Relaxed structures from a DFT study of Cu on Zn's site next to a vacancy of O in ZnO (P63mc)

They can include metastable forms and reference structures, such as a clean host or a free molecule. Learned potentials proposed many of the starting structures, and made any amorphous part.

A periodic cell (CuO149Zn149, charge +2, net moment 1 μB), relaxed in DD-r2SCAN (23.1% exact exchange):
299
Lattice="16.1289 0 0 -8.0644 13.968 0 0 0 15.5288" pbc="T T T"
Zn 3.247 1.85 0.024
Zn 12.877 1.807 0.039
Zn 11.216 4.647 0.01
Zn -3.255 7.518 0.01
Zn 0.035 7.499 0.039
Cu -2.04 4.902 0.053
Zn -0.006 1.422 0.152
Zn 1.991 4.881 0.152
O -1.638 4.67 1.875
O -0.009 1.87 1.985
O 3.213 1.869 1.982
O 6.444 1.866 1.961
O 9.676 1.864 1.962
O 12.906 1.858 1.993
O 1.602 4.66 1.985
O 4.814 4.651 1.959
O 8.057 4.656 1.961
O 11.29 4.653 1.968
O 0.005 7.449 1.993
O 3.215 7.439 1.96
O 6.448 7.446 1.957
O 9.679 7.448 1.956
O -3.224 7.451 1.968
O -4.842 10.249 1.961
O -1.615 10.243 1.962
O 1.615 10.241 1.963
O 4.84 10.242 1.96
O 8.065 10.248 1.957
O -3.233 13.041 1.961
O -0.002 13.037 1.962
O 3.229 13.036 1.963
O -6.46 13.06 1.959
O 6.455 13.051 1.96
Zn 1.633 0.927 2.647
Zn 4.844 0.927 2.59
Zn 8.059 0.931 2.581
Zn 11.272 0.922 2.597
Zn -0.034 3.744 2.579
Zn 3.239 3.709 2.647
Zn 6.447 3.725 2.587
Zn 9.664 3.721 2.592
Zn 12.882 3.715 2.61
Zn -1.615 6.542 2.61
Zn 4.843 6.52 2.587
Zn 8.064 6.52 2.581
Zn 11.284 6.522 2.59
Zn -3.23 9.325 2.592
Zn -0.002 9.332 2.597
Zn 3.228 9.316 2.587
Zn 6.455 9.31 2.58
Zn 9.675 9.311 2.581
Zn -4.842 12.108 2.587
Zn -1.616 12.11 2.581
Zn 1.61 12.107 2.583
Zn 4.836 12.101 2.587
Zn 8.065 12.101 2.587
Zn 14.487 0.915 2.651
Zn 1.612 6.551 2.651
O 8.06 0.934 4.548
O -0.016 3.734 4.538
O 8.064 6.518 4.548
O 6.451 9.312 4.547
O 9.677 9.312 4.548
O -1.617 12.107 4.548
O 1.612 12.105 4.55
O 1.6 0.942 4.593
O 4.831 0.935 4.554
O 11.289 0.934 4.56
O 14.52 0.938 4.596
O 3.209 3.73 4.593
O 6.443 3.728 4.551
O 9.677 3.726 4.555
O 12.914 3.732 4.564
O -1.614 6.505 4.564
O 1.609 6.511 4.596
O 4.835 6.518 4.55
O 11.291 6.517 4.553
O -3.227 9.311 4.555
O -0.003 9.311 4.56
O 3.224 9.308 4.551
O -4.846 12.111 4.551
O 4.841 12.108 4.551
O 8.063 12.109 4.55
Zn -0.005 1.882 5.218
Zn 3.233 1.858 5.199
Zn 6.451 1.864 5.171
Zn 9.67 1.862 5.174
Zn 12.889 1.865 5.191
Zn -1.616 4.657 5.223
Zn 1.593 4.65 5.218
Zn 4.842 4.664 5.186
Zn 8.061 4.658 5.171
Zn 11.283 4.66 5.178
Zn -3.233 7.453 5.178
Zn -0.01 7.46 5.191
Zn 3.235 7.455 5.188
Zn 6.453 7.451 5.169
Zn 9.675 7.451 5.172
Zn -4.843 10.245 5.171
Zn -1.617 10.249 5.174
Zn 1.614 10.246 5.172
Zn 4.84 10.242 5.168
Zn 8.064 10.24 5.169
Zn -6.457 13.029 5.186
Zn -3.228 13.036 5.171
Zn -0.002 13.038 5.165
Zn 3.224 13.034 5.172
Zn 6.452 13.025 5.188
O 6.449 1.864 7.138
O 9.675 1.864 7.142
O 8.063 4.657 7.139
O 11.289 4.658 7.146
O -3.228 7.449 7.146
O 6.452 7.449 7.137
O 9.679 7.448 7.141
O -4.841 10.243 7.139
O -1.616 10.244 7.142
O 1.613 10.243 7.14
O 4.84 10.242 7.137
O 8.065 10.242 7.137
O -3.229 13.037 7.138
O -0.002 13.038 7.134
O 3.226 13.036 7.14
O -0.003 1.881 7.194
O 3.227 1.861 7.162
O 12.897 1.865 7.156
O 1.594 4.649 7.194
O -1.607 4.652 7.195
O 4.838 4.66 7.151
O 3.229 7.45 7.152
O -0.006 7.453 7.156
O -6.455 13.035 7.151
O 6.453 13.033 7.152
Zn 1.62 0.921 7.761
Zn 4.848 0.926 7.761
Zn 8.062 0.929 7.752
Zn 11.279 0.926 7.759
Zn 14.501 0.921 7.758
Zn -0.007 3.728 7.844
Zn 3.237 3.723 7.761
Zn 6.456 3.723 7.757
Zn 9.672 3.725 7.757
Zn 12.885 3.722 7.769
Zn -1.62 6.535 7.769
Zn 1.614 6.535 7.758
Zn 4.846 6.523 7.765
Zn 8.065 6.52 7.755
Zn 11.285 6.521 7.766
Zn -3.229 9.316 7.757
Zn -0.001 9.324 7.759
Zn 3.227 9.319 7.757
Zn 6.453 9.311 7.753
Zn 9.676 9.311 7.755
Zn -4.836 12.102 7.757
Zn -1.613 12.108 7.752
Zn 1.609 12.107 7.751
Zn 4.833 12.1 7.757
Zn 8.064 12.096 7.765
O 1.626 0.919 9.739
O 4.843 0.928 9.731
O 8.063 0.93 9.722
O 11.284 0.927 9.73
O 14.498 0.917 9.738
O 3.243 3.719 9.739
O 6.456 3.721 9.729
O 9.675 3.722 9.73
O 12.885 3.718 9.748
O -1.616 6.537 9.748
O 1.616 6.54 9.738
O 4.842 6.519 9.737
O 8.067 6.519 9.727
O 11.294 6.516 9.74
O -3.225 9.314 9.73
O 0 9.319 9.73
O 3.226 9.318 9.728
O 6.454 9.31 9.725
O 9.678 9.309 9.727
O -4.834 12.103 9.729
O -1.612 12.107 9.722
O 1.61 12.107 9.721
O 4.833 12.102 9.728
O 8.065 12.102 9.737
O -0.007 3.728 9.873
Zn -0.003 1.786 10.303
Zn 12.885 1.849 10.347
Zn 3.241 1.853 10.343
Zn 6.457 1.859 10.34
Zn 9.67 1.858 10.339
Zn -1.684 4.697 10.321
Zn 1.677 4.696 10.303
Zn 4.861 4.66 10.346
Zn 8.065 4.658 10.337
Zn 0.002 7.472 10.347
Zn 3.243 7.468 10.344
Zn 6.459 7.452 10.343
Zn 9.675 7.45 10.344
Zn -4.841 10.241 10.337
Zn 4.843 10.24 10.337
Zn 8.066 10.235 10.343
Zn -1.613 10.251 10.339
Zn 1.614 10.251 10.338
Zn -6.444 13.015 10.346
Zn -3.22 13.033 10.34
Zn -0.001 13.037 10.336
Zn 3.219 13.031 10.338
Zn 6.444 13.012 10.344
Zn 11.267 4.659 10.356
Zn -3.24 7.467 10.356
O -0.003 1.839 12.33
O 3.224 1.863 12.322
O 6.45 1.86 12.313
O 9.677 1.859 12.313
O 12.903 1.856 12.327
O 1.631 4.67 12.33
O 4.843 4.658 12.323
O 8.067 4.658 12.31
O 11.293 4.651 12.336
O -3.22 7.449 12.336
O 6.457 7.448 12.318
O 9.685 7.445 12.319
O 0.005 7.453 12.327
O 3.235 7.453 12.321
O -4.84 10.24 12.31
O -1.61 10.245 12.313
O 1.615 10.245 12.311
O 4.846 10.238 12.309
O 8.069 10.238 12.318
O -6.451 13.032 12.323
O -3.225 13.038 12.313
O 0 13.037 12.308
O 3.225 13.034 12.311
O 6.453 13.026 12.321
Zn -0.001 3.725 12.399
O -1.639 4.671 12.36
Zn 1.633 0.913 12.919
Zn 4.848 0.926 12.929
Zn 8.063 0.926 12.925
Zn 11.275 0.918 12.931
Zn 14.495 0.906 12.92
Zn 3.251 3.716 12.919
Zn 6.464 3.719 12.918
Zn 9.665 3.716 12.922
Zn 12.874 3.697 12.939
Zn 1.624 6.548 12.92
Zn 4.85 6.522 12.929
Zn 8.069 6.517 12.928
Zn 11.289 6.519 12.936
Zn -1.603 6.557 12.939
Zn -3.225 9.327 12.922
Zn 0.003 9.331 12.931
Zn 3.229 9.326 12.917
Zn 6.455 9.309 12.927
Zn 9.681 9.308 12.928
Zn -4.828 12.098 12.918
Zn -1.609 12.109 12.925
Zn 1.608 12.108 12.924
Zn 4.828 12.095 12.917
Zn 8.067 12.093 12.929
O 1.627 0.927 14.904
O 4.833 0.934 14.904
O 8.061 0.926 14.897
O 11.284 0.92 14.904
O 14.497 0.908 14.903
O 3.236 3.714 14.904
O 6.465 3.71 14.892
O 9.66 3.707 14.895
O 12.875 3.667 14.943
O 1.624 6.546 14.903
O 4.833 6.51 14.909
O 8.072 6.513 14.902
O 11.317 6.503 14.916
O -1.577 6.571 14.943
O -3.22 9.335 14.895
O 0.006 9.323 14.904
O 3.224 9.334 14.892
O 6.454 9.31 14.902
O 9.685 9.308 14.902
O -4.82 12.101 14.892
O -1.61 12.111 14.897
O 1.605 12.109 14.895
O 4.818 12.095 14.892
O 8.069 12.114 14.909
Zn 9.666 1.847 15.523
Zn 6.458 1.85 15.521
Zn 4.906 4.652 15.523
Zn 8.062 4.654 15.523
Zn 6.464 7.449 15.517
Zn 9.681 7.447 15.518
Zn 3.271 7.514 15.525
Zn -4.839 10.245 15.523
Zn 4.844 10.239 15.521
Zn 8.07 10.232 15.517
Zn -1.605 10.26 15.523
Zn 1.614 10.262 15.524
Zn -6.415 12.98 15.523
Zn -3.213 13.037 15.521
Zn -0.002 13.037 15.521
Zn 3.209 13.026 15.524
Zn 6.418 12.965 15.525

A periodic cell (CuO149Zn149, charge +1), relaxed in DD-r2SCAN (23.1% exact exchange):
299
Lattice="16.1289 0 0 -8.0644 13.968 0 0 0 15.5288" pbc="T T T"
Zn 12.878 1.82 0.035
Zn 3.239 1.854 0.025
Zn 0.024 7.492 0.035
Zn 3.267 7.511 -0.001
Zn 1.615 10.263 -0.001
Zn 3.21 13.025 -0.001
Zn 6.419 12.97 -0.001
Zn -0.024 1.464 0.15
Zn 1.945 4.875 0.15
O 12.903 1.846 1.994
O 0.004 1.858 1.994
O 3.219 1.866 1.984
O 6.444 1.865 1.964
O 9.673 1.86 1.959
O -1.612 4.655 1.989
O 1.618 4.654 1.994
O 4.819 4.65 1.962
O 8.054 4.656 1.963
O 11.283 4.65 1.967
O 3.218 7.44 1.964
O 6.447 7.447 1.962
O -3.225 7.459 1.967
O 0.014 7.457 1.994
O 9.675 7.45 1.958
O -1.613 10.248 1.959
O 1.618 10.244 1.968
O 4.841 10.242 1.965
O 8.064 10.248 1.962
O -4.844 10.252 1.963
O -3.232 13.041 1.964
O -0.002 13.038 1.963
O 3.228 13.032 1.968
O 6.456 13.048 1.964
O -6.457 13.056 1.962
Zn 1.636 0.925 2.646
Zn 4.846 0.926 2.594
Zn 8.061 0.932 2.58
Zn 11.274 0.926 2.591
Zn 14.489 0.923 2.645
Zn -0.041 3.748 2.587
Zn 3.242 3.708 2.646
Zn 6.45 3.725 2.588
Zn 9.672 3.722 2.579
Zn 12.917 3.735 2.57
Zn -1.615 6.501 2.57
Zn 1.606 6.546 2.645
Zn 4.842 6.518 2.589
Zn 8.067 6.519 2.58
Zn 11.293 6.516 2.572
Zn -3.227 9.318 2.579
Zn -0.004 9.328 2.591
Zn 3.227 9.314 2.589
Zn 6.455 9.31 2.584
Zn 9.678 9.309 2.58
Zn -4.84 12.106 2.588
Zn -1.615 12.108 2.58
Zn 1.609 12.107 2.585
Zn 4.837 12.103 2.589
Zn 8.066 12.103 2.589
O 8.058 0.932 4.549
O 9.669 3.723 4.549
O 8.061 6.519 4.549
O 11.286 6.521 4.543
O -3.228 9.32 4.549
O 9.675 9.314 4.549
O -1.617 12.11 4.549
O 1.61 0.934 4.595
O 4.834 0.934 4.56
O 11.285 0.927 4.558
O 14.523 0.93 4.594
O 0.009 3.719 4.565
O 3.222 3.726 4.595
O 6.443 3.726 4.554
O 12.902 3.722 4.559
O -1.611 6.52 4.559
O 1.617 6.512 4.594
O 4.838 6.517 4.555
O 0.001 9.319 4.558
O 3.227 9.309 4.555
O 6.451 9.312 4.552
O -4.844 12.112 4.554
O 1.611 12.106 4.553
O 4.842 12.106 4.555
O 8.065 12.107 4.555
Zn -0.001 1.873 5.215
Zn 3.234 1.857 5.204
Zn 6.452 1.864 5.174
Zn 9.671 1.863 5.167
Zn 12.89 1.866 5.172
Zn -1.615 4.657 5.168
Zn 1.603 4.651 5.215
Zn 4.846 4.663 5.19
Zn 8.062 4.658 5.168
Zn 11.285 4.658 5.153
Zn 9.676 7.45 5.164
Zn -3.23 7.453 5.153
Zn -0.01 7.459 5.172
Zn 3.236 7.455 5.187
Zn 6.454 7.451 5.171
Zn -4.841 10.244 5.168
Zn -1.617 10.248 5.167
Zn 1.614 10.246 5.172
Zn 4.84 10.242 5.172
Zn 8.065 10.24 5.171
Zn -6.454 13.027 5.19
Zn -3.227 13.035 5.174
Zn -0.002 13.038 5.167
Zn 3.224 13.034 5.172
Zn 6.452 13.025 5.187
O 6.449 1.864 7.143
O 9.672 1.863 7.136
O 12.897 1.856 7.143
O 8.06 4.658 7.138
O 11.281 4.66 7.127
O 6.451 7.45 7.141
O -3.234 7.455 7.126
O 0.002 7.458 7.143
O 9.673 7.452 7.134
O -4.843 10.246 7.138
O -1.616 10.247 7.136
O 1.615 10.245 7.14
O 4.84 10.242 7.141
O 8.064 10.243 7.141
O -3.229 13.037 7.143
O -0.003 13.038 7.137
O 3.225 13.033 7.14
O 0 1.871 7.19
O 3.228 1.861 7.168
O -1.607 4.652 7.157
O 1.605 4.652 7.19
O 4.84 4.659 7.157
O 3.232 7.452 7.153
O -6.454 13.034 7.157
O 6.453 13.029 7.153
Zn 9.673 3.725 7.748
Zn 12.886 3.724 7.728
Zn -1.621 6.533 7.728
Zn 11.286 6.521 7.745
Zn -3.229 9.315 7.748
Zn 1.619 0.922 7.768
Zn 4.848 0.926 7.767
Zn 8.064 0.93 7.756
Zn 11.279 0.927 7.752
Zn 14.501 0.922 7.754
Zn -0.009 3.73 7.807
Zn 3.237 3.723 7.768
Zn 6.457 3.724 7.763
Zn 1.613 6.535 7.754
Zn 4.845 6.523 7.769
Zn 8.066 6.519 7.755
Zn -0.003 9.323 7.752
Zn 3.226 9.319 7.76
Zn 6.453 9.311 7.758
Zn 9.677 9.31 7.755
Zn -4.835 12.101 7.763
Zn -1.613 12.106 7.756
Zn 1.609 12.108 7.754
Zn 4.833 12.102 7.76
Zn 8.064 12.097 7.769
O 1.623 0.921 9.746
O 4.842 0.929 9.738
O 8.063 0.93 9.726
O 11.28 0.927 9.722
O 14.502 0.918 9.731
O 3.239 3.721 9.746
O 6.454 3.723 9.734
O 9.671 3.721 9.72
O 12.878 3.716 9.703
O -1.618 6.544 9.703
O 1.617 6.536 9.731
O 4.841 6.519 9.741
O 8.065 6.519 9.726
O 11.29 6.518 9.717
O -3.226 9.319 9.719
O -0.002 9.323 9.722
O 3.225 9.318 9.731
O 6.453 9.311 9.73
O 9.677 9.311 9.726
O -4.836 12.104 9.734
O -1.613 12.107 9.726
O 1.609 12.108 9.724
O 4.833 12.103 9.731
O 8.064 12.103 9.741
O -0.005 3.728 9.826
Zn -0.007 1.806 10.304
Zn 6.457 1.86 10.347
Zn 9.673 1.863 10.342
Zn 12.885 1.859 10.329
Zn -1.684 4.697 10.273
Zn 1.658 4.69 10.304
Zn 8.068 4.658 10.341
Zn 11.273 4.659 10.336
Zn 9.679 7.448 10.341
Zn -3.238 7.463 10.336
Zn -0.007 7.467 10.329
Zn 3.236 7.465 10.346
Zn 6.459 7.451 10.348
Zn -4.839 10.239 10.341
Zn -1.616 10.247 10.342
Zn 1.609 10.249 10.341
Zn 4.841 10.241 10.342
Zn 8.067 10.236 10.348
Zn -3.221 13.033 10.347
Zn -0.001 13.037 10.342
Zn 3.218 13.036 10.341
Zn 6.443 13.02 10.346
Zn 3.238 1.855 10.35
Zn 4.857 4.661 10.352
Zn -6.447 13.018 10.352
O -0.007 1.855 12.33
O 3.221 1.865 12.328
O 6.449 1.861 12.319
O 9.677 1.863 12.314
O 12.902 1.855 12.298
O -1.658 4.682 12.274
O 1.615 4.666 12.33
O 4.837 4.656 12.329
O 8.065 4.657 12.312
O 11.285 4.658 12.304
O 6.454 7.448 12.32
O 9.68 7.448 12.313
O -3.23 7.453 12.304
O 0.006 7.454 12.298
O 3.232 7.452 12.321
O -4.84 10.242 12.312
O -1.614 10.242 12.314
O 1.612 10.245 12.311
O 4.844 10.24 12.313
O 8.067 10.241 12.32
O -6.453 13.037 12.329
O -3.226 13.039 12.319
O -0.003 13.038 12.312
O 3.223 13.037 12.311
O 6.452 13.03 12.321
Zn -0.035 3.745 12.448
Zn 1.622 0.923 12.924
Zn 4.845 0.927 12.936
Zn 8.067 0.93 12.93
Zn 11.285 0.929 12.934
Zn 14.487 0.918 12.919
Zn 3.237 3.72 12.924
Zn 6.463 3.722 12.925
Zn 9.678 3.725 12.932
Zn 12.879 3.711 12.936
Zn -1.614 6.546 12.936
Zn 1.61 6.55 12.919
Zn 4.846 6.523 12.934
Zn 8.071 6.517 12.931
Zn 11.293 6.517 12.93
Zn -3.226 9.311 12.932
Zn -0.001 9.317 12.934
Zn 3.225 9.324 12.921
Zn 6.454 9.31 12.932
Zn 9.682 9.306 12.931
Zn -4.831 12.097 12.925
Zn -1.61 12.104 12.93
Zn 1.609 12.108 12.927
Zn 4.827 12.1 12.921
Zn 8.063 12.097 12.934
O 1.615 0.938 14.908
O 4.829 0.936 14.909
O 8.062 0.929 14.901
O 11.278 0.905 14.902
O 14.498 0.896 14.898
O 12.815 3.609 14.879
O 3.22 3.72 14.908
O 6.46 3.714 14.898
O 9.666 3.72 14.9
O 4.834 6.511 14.912
O 8.064 6.516 14.902
O 11.294 6.516 14.902
O 1.634 6.551 14.898
O -1.557 6.652 14.879
O -3.228 9.324 14.9
O 0.016 9.335 14.902
O 3.228 9.334 14.895
O 6.453 9.311 14.905
O 9.679 9.313 14.902
O -4.826 12.103 14.898
O -1.613 12.109 14.901
O 1.605 12.11 14.897
O 4.82 12.092 14.895
O 8.068 12.113 14.912
Cu -2.019 4.89 15.415
Zn 6.458 1.853 15.523
Zn 9.678 1.859 15.516
Zn 11.279 4.648 15.526
Zn 4.893 4.653 15.526
Zn 8.071 4.656 15.523
Zn 6.461 7.449 15.522
Zn 9.682 7.447 15.517
Zn -3.225 7.463 15.526
Zn -4.835 10.237 15.523
Zn -1.61 10.244 15.516
Zn 4.845 10.24 15.526
Zn 8.069 10.234 15.522
Zn -6.422 12.991 15.526
Zn -3.215 13.035 15.523
Zn -0.002 13.038 15.521

A periodic cell (CuO149Zn149, charge -1), relaxed in DD-r2SCAN (23.1% exact exchange):
299
Lattice="16.1289 0 0 -8.0644 13.968 0 0 0 15.5288" pbc="T T T"
Zn 6.446 1.861 -0.001
Zn 9.682 1.861 -0.001
Zn -1.588 4.634 0.028
Zn 1.587 4.634 0.028
Zn 4.827 4.651 -0.001
Zn 8.064 4.654 0.001
Zn 11.301 4.651 -0.001
Zn -3.219 7.44 0.005
Zn -0.001 7.438 0.008
Zn 3.217 7.44 0.005
Zn -4.838 10.246 0.001
Zn -1.613 10.239 0.002
Zn 1.612 10.239 0.002
Zn 4.837 10.246 0.001
Zn -3.231 13.039 -0.001
Zn -0.001 13.036 0.002
Zn 3.23 13.039 -0.001
O -0.001 1.891 1.939
O 3.223 1.861 1.957
O 6.449 1.861 1.97
O 9.679 1.861 1.97
O 12.905 1.861 1.957
O -1.566 4.619 1.993
O 1.565 4.619 1.993
O 4.826 4.651 1.97
O 8.064 4.654 1.973
O 11.302 4.651 1.97
O -3.211 7.435 1.977
O -0.001 7.44 1.977
O 3.21 7.435 1.977
O 6.448 7.449 1.969
O 9.68 7.449 1.969
O -4.835 10.244 1.973
O -1.612 10.238 1.973
O 1.611 10.239 1.973
O 4.833 10.244 1.973
O 8.064 10.247 1.965
O -6.455 13.049 1.958
O -3.228 13.036 1.969
O -0.001 13.034 1.973
O 3.227 13.036 1.969
O 6.453 13.049 1.958
Zn 4.825 0.935 2.59
Zn 8.064 0.933 2.589
Zn 11.303 0.935 2.59
Zn 1.586 0.954 2.613
Zn 14.541 0.954 2.613
Zn 3.203 3.718 2.595
Zn 6.443 3.725 2.59
Zn 9.685 3.725 2.589
Zn 12.925 3.718 2.595
Zn -1.602 6.481 2.602
Zn 1.6 6.481 2.602
Zn 4.833 6.513 2.588
Zn 8.064 6.519 2.588
Zn 11.294 6.513 2.588
Zn -3.225 9.301 2.592
Zn -0.001 9.3 2.591
Zn 3.224 9.301 2.592
Zn 6.452 9.316 2.587
Zn 9.676 9.316 2.587
Zn -4.852 12.116 2.593
Zn -1.618 12.104 2.589
Zn 1.617 12.104 2.589
Zn 4.851 12.116 2.593
Zn 8.064 12.119 2.584
Zn -0.001 3.673 2.827
O 1.591 0.979 4.548
O 14.537 0.979 4.548
O 8.064 12.11 4.549
O 4.833 0.94 4.558
O 8.064 0.934 4.56
O 11.295 0.94 4.558
O 3.19 3.744 4.561
O 6.441 3.732 4.56
O 9.686 3.732 4.56
O 12.938 3.744 4.561
O -1.596 6.439 4.571
O 1.594 6.439 4.571
O 4.838 6.52 4.556
O 8.064 6.521 4.558
O 11.29 6.52 4.556
O -3.224 9.289 4.564
O -0.001 9.289 4.563
O 3.223 9.289 4.564
O 6.452 9.314 4.557
O 9.676 9.314 4.557
O -4.857 12.115 4.562
O -1.618 12.1 4.561
O 1.616 12.1 4.561
O 4.856 12.115 4.562
Cu -0.001 2.369 5.022
Zn -1.423 4.501 5.113
Zn 1.421 4.501 5.113
Zn 3.185 1.871 5.163
Zn 6.443 1.866 5.174
Zn 9.684 1.866 5.174
Zn 12.942 1.871 5.163
Zn 4.805 4.654 5.171
Zn 8.064 4.656 5.172
Zn 11.323 4.654 5.171
Zn -3.197 7.406 5.168
Zn -0.001 7.412 5.17
Zn 3.195 7.406 5.168
Zn 6.446 7.452 5.174
Zn 9.681 7.452 5.174
Zn -4.837 10.25 5.168
Zn -1.613 10.232 5.174
Zn 1.612 10.232 5.174
Zn 4.836 10.25 5.168
Zn 8.064 10.26 5.17
Zn -3.24 13.044 5.168
Zn -0.001 13.036 5.172
Zn 3.238 13.044 5.168
Zn -6.483 13.114 5.156
Zn 6.482 13.114 5.156
O -0.001 1.897 7.111
O 3.237 1.867 7.14
O 6.454 1.864 7.146
O 9.673 1.864 7.146
O 12.89 1.867 7.14
O -1.609 4.66 7.105
O 1.608 4.66 7.106
O 4.841 4.661 7.144
O 8.064 4.658 7.146
O 11.286 4.661 7.144
O -3.227 7.451 7.141
O -0.001 7.455 7.142
O 3.225 7.451 7.141
O 6.451 7.453 7.147
O 9.676 7.453 7.147
O -4.837 10.245 7.142
O -1.612 10.243 7.146
O 1.611 10.243 7.146
O 4.836 10.245 7.142
O 8.064 10.245 7.144
O -6.451 13.041 7.135
O -3.222 13.037 7.142
O -0.001 13.036 7.145
O 3.221 13.037 7.142
O 6.45 13.041 7.135
Zn 1.579 0.961 7.69
Zn 14.548 0.961 7.69
Zn -0.001 3.719 7.738
Zn 3.21 3.732 7.728
Zn 12.918 3.732 7.728
Zn -1.612 6.504 7.734
Zn 1.61 6.504 7.734
Zn -4.847 12.115 7.746
Zn 4.845 12.115 7.746
Zn 8.064 12.118 7.743
Zn 4.833 0.934 7.754
Zn 8.064 0.931 7.761
Zn 11.294 0.934 7.754
Zn 6.448 3.727 7.758
Zn 9.68 3.727 7.758
Zn 4.836 6.52 7.758
Zn 8.064 6.52 7.76
Zn 11.292 6.52 7.758
Zn -3.227 9.31 7.756
Zn -0.001 9.308 7.762
Zn 3.226 9.31 7.756
Zn 6.45 9.318 7.757
Zn 9.677 9.318 7.757
Zn -1.615 12.106 7.759
Zn 1.614 12.106 7.759
O 1.615 0.934 9.695
O 4.842 0.931 9.73
O 8.064 0.931 9.735
O 11.286 0.931 9.73
O 14.513 0.934 9.695
O -0.001 3.738 9.722
O 3.226 3.731 9.711
O 6.452 3.727 9.733
O 9.676 3.727 9.733
O 12.901 3.731 9.711
O -1.614 6.523 9.716
O 1.613 6.523 9.716
O 4.838 6.521 9.734
O 8.064 6.52 9.735
O 11.29 6.521 9.734
O -3.226 9.312 9.732
O -0.001 9.312 9.736
O 3.225 9.312 9.732
O 6.451 9.313 9.732
O 9.677 9.313 9.732
O -4.837 12.105 9.724
O -1.612 12.105 9.734
O 1.611 12.105 9.734
O 4.836 12.105 9.724
O 8.064 12.106 9.722
Zn -0.001 1.863 10.302
Zn 3.217 1.865 10.32
Zn 6.45 1.864 10.347
Zn 9.678 1.864 10.347
Zn 12.911 1.865 10.32
Zn -1.615 4.659 10.33
Zn 1.614 4.659 10.33
Zn 4.832 4.654 10.342
Zn 8.064 4.657 10.349
Zn 11.295 4.654 10.342
Zn -3.221 7.448 10.345
Zn -0.001 7.443 10.341
Zn 3.22 7.448 10.345
Zn 6.45 7.452 10.349
Zn 9.678 7.452 10.349
Zn -4.839 10.247 10.344
Zn -1.614 10.242 10.35
Zn 1.613 10.242 10.35
Zn 4.838 10.247 10.344
Zn 8.064 10.249 10.343
Zn -6.452 13.05 10.321
Zn -3.229 13.038 10.343
Zn 3.227 13.038 10.343
Zn 6.451 13.05 10.321
Zn -0.001 13.037 10.35
O -0.001 1.862 12.282
O 3.225 1.866 12.3
O 6.452 1.863 12.321
O 9.676 1.863 12.321
O 12.902 1.866 12.3
O -1.617 4.659 12.302
O 1.616 4.659 12.302
O 4.836 4.655 12.318
O 8.064 4.656 12.323
O 11.292 4.655 12.318
O -3.222 7.448 12.321
O -0.001 7.445 12.318
O 3.221 7.448 12.321
O 6.45 7.45 12.323
O 9.678 7.45 12.323
O -4.837 10.243 12.319
O -1.613 10.242 12.324
O 1.612 10.242 12.324
O 4.836 10.243 12.319
O 8.064 10.243 12.317
O -6.451 13.038 12.3
O -3.226 13.036 12.318
O -0.001 13.036 12.324
O 3.225 13.036 12.318
O 6.45 13.038 12.3
Zn 1.608 0.936 12.914
Zn 4.831 0.934 12.929
Zn 8.064 0.932 12.939
Zn 11.296 0.934 12.929
Zn 14.52 0.936 12.914
Zn -0.001 3.722 12.905
Zn 3.218 3.724 12.935
Zn 6.448 3.726 12.938
Zn 9.68 3.726 12.938
Zn 12.91 3.724 12.935
Zn -1.611 6.51 12.944
Zn 1.61 6.51 12.944
Zn 4.834 6.517 12.937
Zn 8.064 6.519 12.939
Zn 11.293 6.517 12.937
Zn -3.227 9.309 12.94
Zn -0.001 9.305 12.939
Zn 3.226 9.309 12.94
Zn 6.451 9.315 12.937
Zn 9.677 9.315 12.937
Zn -4.844 12.109 12.931
Zn -1.616 12.105 12.94
Zn 1.614 12.105 12.94
Zn 4.843 12.109 12.931
Zn 8.064 12.113 12.922
O 1.609 0.934 14.883
O 4.835 0.932 14.902
O 8.064 0.931 14.912
O 11.292 0.931 14.902
O 14.519 0.934 14.883
O -0.001 3.724 14.866
O 3.213 3.727 14.907
O 6.448 3.726 14.911
O 9.68 3.726 14.911
O 12.914 3.727 14.907
O -1.611 6.502 14.916
O 1.609 6.502 14.916
O 4.836 6.517 14.91
O 8.064 6.518 14.911
O 11.292 6.517 14.91
O -3.226 9.306 14.914
O -0.001 9.304 14.912
O 3.225 9.306 14.914
O 6.45 9.313 14.909
O 9.678 9.313 14.909
O -4.842 12.106 14.904
O -1.615 12.103 14.912
O 1.613 12.103 14.912
O 4.84 12.106 14.904
O 8.064 12.108 14.895
Zn -0.001 1.876 15.52
Zn 3.215 1.861 15.524
Zn 12.913 1.861 15.524
Zn 6.448 7.45 15.527
Zn 9.679 7.45 15.527
Zn 8.064 10.251 15.523
Zn -6.456 13.049 15.522
Zn 6.455 13.049 15.522
